Relaxed structures: Sc10Ge4N3

In Sc10Ge4N3, one N atom in 6 (site 1 of 2) was replaced by C, F or S. All runs used one cell of 34 atoms, in which the atoms and the lattice relaxed.

Sc10Ge4N3 (I4/mmm), relaxed in r2SCAN:
{"group": "I4/mmm", "cell": {"a": 4.312, "c": 31.485}, "sites": [["Ge", "4e", 0, 0, 0.2998], ["Ge", "4e", 0, 0, 0.4313], ["N", "2a", 0, 0, 0], ["N", "4e", 0, 0, 0.1392], ["Sc", "4c", 0, 0.5, 0], ["Sc", "4e", 0, 0, 0.0692], ["Sc", "4e", 0, 0, 0.2113], ["Sc", "8g", 0, 0.5, 0.1384]]}

Sc10Ge4N3 (I4/mmm), relaxed in PBEsol:
{"group": "I4/mmm", "cell": {"a": 4.278, "c": 31.206}, "sites": [["Ge", "4e", 0, 0, 0.2998], ["Ge", "4e", 0, 0, 0.4313], ["N", "2a", 0, 0, 0], ["N", "4e", 0, 0, 0.1396], ["Sc", "4c", 0, 0.5, 0], ["Sc", "4e", 0, 0, 0.0693], ["Sc", "4e", 0, 0, 0.2111], ["Sc", "8g", 0, 0.5, 0.1382]]}

Sc10Ge4N3 (I4/mmm), relaxed in HSE06:
{"group": "I4/mmm", "cell": {"a": 4.305, "c": 31.46}, "sites": [["Ge", "4e", 0, 0, 0.2998], ["Ge", "4e", 0, 0, 0.4314], ["N", "2a", 0, 0, 0], ["N", "4e", 0, 0, 0.1391], ["Sc", "4c", 0, 0.5, 0], ["Sc", "4e", 0, 0, 0.0691], ["Sc", "4e", 0, 0, 0.2111], ["Sc", "8g", 0, 0.5, 0.1383]]}

C substituting for N (site 1 of 2) in Sc10Ge4N3 (I4/mmm), 1 in 6, relaxed in r2SCAN:
{"group": "Cmmm", "cell": {"a": 6.117, "b": 31.553, "c": 6.117}, "sites": [["C", "2a", 0, 0, 0], ["Ge", "4i", 0, 0.2997, 0], ["Ge", "4i", 0, 0.4309, 0], ["Ge", "4j", 0, 0.0691, 0.5], ["Ge", "4j", 0, 0.2003, 0.5], ["N", "2c", 0, 0.5, 0.5], ["N", "4i", 0, 0.1399, 0], ["N", "4j", 0, 0.3606, 0.5], ["Sc", "4i", 0, 0.0699, 0], ["Sc", "4i", 0, 0.2115, 0], ["Sc", "4j", 0, 0.2886, 0.5], ["Sc", "4j", 0, 0.4304, 0.5], ["Sc", "8o", 0.249, 0.5, 0.251], ["Sc", "16r", 0.25, 0.1389, 0.25]]}

C substituting for N (site 1 of 2) in Sc10Ge4N3 (I4/mmm), 1 in 6, relaxed in PBEsol:
{"group": "Cmmm", "cell": {"a": 6.069, "b": 31.271, "c": 6.069}, "sites": [["C", "2a", 0, 0, 0], ["Ge", "4i", 0, 0.2998, 0], ["Ge", "4i", 0, 0.4309, 0], ["Ge", "4j", 0, 0.0691, 0.5], ["Ge", "4j", 0, 0.2003, 0.5], ["N", "2c", 0, 0.5, 0.5], ["N", "4i", 0, 0.1402, 0], ["N", "4j", 0, 0.3603, 0.5], ["Sc", "4i", 0, 0.07, 0], ["Sc", "4i", 0, 0.2113, 0], ["Sc", "4j", 0, 0.2888, 0.5], ["Sc", "4j", 0, 0.4303, 0.5], ["Sc", "8o", 0.2488, 0.5, 0.2512], ["Sc", "16r", 0.25, 0.3613, 0.2501]]}

C substituting for N (site 1 of 2) in Sc10Ge4N3 (I4/mmm), 1 in 6, relaxed in HSE06:
{"group": "Cmmm", "cell": {"a": 6.109, "b": 31.525, "c": 6.109}, "sites": [["C", "2a", 0, 0, 0], ["Ge", "4i", 0, 0.2997, 0], ["Ge", "4i", 0, 0.4309, 0], ["Ge", "4j", 0, 0.0691, 0.5], ["Ge", "4j", 0, 0.2003, 0.5], ["N", "2c", 0, 0.5, 0.5], ["N", "4i", 0, 0.1398, 0], ["N", "4j", 0, 0.3608, 0.5], ["Sc", "4i", 0, 0.0698, 0], ["Sc", "4i", 0, 0.2113, 0], ["Sc", "4j", 0, 0.2888, 0.5], ["Sc", "4j", 0, 0.4305, 0.5], ["Sc", "8o", 0.249, 0.5, 0.251], ["Sc", "16r", 0.25, 0.1388, 0.25]]}

F substituting for N (site 1 of 2) in Sc10Ge4N3 (I4/mmm), 1 in 6, relaxed in r2SCAN:
{"group": "Cmmm", "cell": {"a": 6.105, "b": 31.573, "c": 6.104}, "sites": [["F", "2a", 0, 0, 0], ["Ge", "4i", 0, 0.2998, 0], ["Ge", "4i", 0, 0.4323, 0], ["Ge", "4j", 0, 0.0678, 0.5], ["Ge", "4j", 0, 0.2003, 0.5], ["N", "2c", 0, 0.5, 0.5], ["N", "4i", 0, 0.1402, 0], ["N", "4j", 0, 0.3607, 0.5], ["Sc", "4i", 0, 0.0722, 0], ["Sc", "4i", 0, 0.2114, 0], ["Sc", "4j", 0, 0.2885, 0.5], ["Sc", "4j", 0, 0.4303, 0.5], ["Sc", "8o", 0.2432, 0.5, 0.2568], ["Sc", "16r", 0.2499, 0.3609, 0.2504]]}

F substituting for N (site 1 of 2) in Sc10Ge4N3 (I4/mmm), 1 in 6, relaxed in PBEsol:
{"group": "Cmmm", "cell": {"a": 6.055, "b": 31.293, "c": 6.055}, "sites": [["F", "2a", 0, 0, 0], ["Ge", "4i", 0, 0.2999, 0], ["Ge", "4i", 0, 0.4319, 0], ["Ge", "4j", 0, 0.0681, 0.5], ["Ge", "4j", 0, 0.2002, 0.5], ["N", "2c", 0, 0.5, 0.5], ["N", "4i", 0, 0.1404, 0], ["N", "4j", 0, 0.3604, 0.5], ["Sc", "4i", 0, 0.0721, 0], ["Sc", "4i", 0, 0.2113, 0], ["Sc", "4j", 0, 0.2887, 0.5], ["Sc", "4j", 0, 0.4302, 0.5], ["Sc", "8o", 0.2436, 0.5, 0.2564], ["Sc", "16r", 0.2499, 0.3612, 0.2503]]}

F substituting for N (site 1 of 2) in Sc10Ge4N3 (I4/mmm), 1 in 6, relaxed in HSE06:
{"group": "Cmmm", "cell": {"a": 6.099, "b": 31.567, "c": 6.098}, "sites": [["F", "2a", 0, 0, 0], ["Ge", "4i", 0, 0.2998, 0], ["Ge", "4i", 0, 0.4324, 0], ["Ge", "4j", 0, 0.0677, 0.5], ["Ge", "4j", 0, 0.2003, 0.5], ["N", "2c", 0, 0.5, 0.5], ["N", "4i", 0, 0.1404, 0], ["N", "4j", 0, 0.3609, 0.5], ["Sc", "4i", 0, 0.0724, 0], ["Sc", "4i", 0, 0.2112, 0], ["Sc", "4j", 0, 0.2886, 0.5], ["Sc", "4j", 0, 0.4305, 0.5], ["Sc", "8o", 0.2423, 0.5, 0.2572], ["Sc", "16r", 0.2497, 0.1392, 0.2507]]}

S substituting for N (site 1 of 2) in Sc10Ge4N3 (I4/mmm), 1 in 6, relaxed in r2SCAN:
{"group": "Cmmm", "cell": {"a": 6.193, "b": 31.745, "c": 6.193}, "sites": [["Ge", "4i", 0, 0.2997, 0], ["Ge", "4i", 0, 0.4299, 0], ["Ge", "4j", 0, 0.0701, 0.5], ["Ge", "4j", 0, 0.2007, 0.5], ["N", "2c", 0, 0.5, 0.5], ["N", "4i", 0, 0.1428, 0], ["N", "4j", 0, 0.3598, 0.5], ["S", "2a", 0, 0, 0], ["Sc", "4i", 0, 0.0748, 0], ["Sc", "4i", 0, 0.2121, 0], ["Sc", "4j", 0, 0.2883, 0.5], ["Sc", "4j", 0, 0.4291, 0.5], ["Sc", "8o", 0.2368, 0.5, 0.2632], ["Sc", "16r", 0.2499, 0.3598, 0.2504]]}

S substituting for N (site 1 of 2) in Sc10Ge4N3 (I4/mmm), 1 in 6, relaxed in PBEsol:
{"group": "Cmmm", "cell": {"a": 6.143, "b": 31.464, "c": 6.143}, "sites": [["Ge", "4i", 0, 0.2998, 0], ["Ge", "4i", 0, 0.43, 0], ["Ge", "4j", 0, 0.07, 0.5], ["Ge", "4j", 0, 0.2006, 0.5], ["N", "2c", 0, 0.5, 0.5], ["N", "4i", 0, 0.1429, 0], ["N", "4j", 0, 0.3595, 0.5], ["S", "2a", 0, 0, 0], ["Sc", "4i", 0, 0.0749, 0], ["Sc", "4i", 0, 0.2121, 0], ["Sc", "4j", 0, 0.2886, 0.5], ["Sc", "4j", 0, 0.4291, 0.5], ["Sc", "8o", 0.2368, 0.5, 0.2632], ["Sc", "16r", 0.2498, 0.36, 0.2505]]}

S substituting for N (site 1 of 2) in Sc10Ge4N3 (I4/mmm), 1 in 6, relaxed in HSE06:
{"group": "Cmmm", "cell": {"a": 6.183, "b": 31.71, "c": 6.182}, "sites": [["Ge", "4i", 0, 0.2997, 0], ["Ge", "4i", 0, 0.43, 0], ["Ge", "4j", 0, 0.0701, 0.5], ["Ge", "4j", 0, 0.2007, 0.5], ["N", "2c", 0, 0.5, 0.5], ["N", "4i", 0, 0.1428, 0], ["N", "4j", 0, 0.36, 0.5], ["S", "2a", 0, 0, 0], ["Sc", "4i", 0, 0.0745, 0], ["Sc", "4i", 0, 0.2119, 0], ["Sc", "4j", 0, 0.2885, 0.5], ["Sc", "4j", 0, 0.4295, 0.5], ["Sc", "8o", 0.2374, 0.5, 0.2624], ["Sc", "16r", 0.2498, 0.14, 0.2504]]}
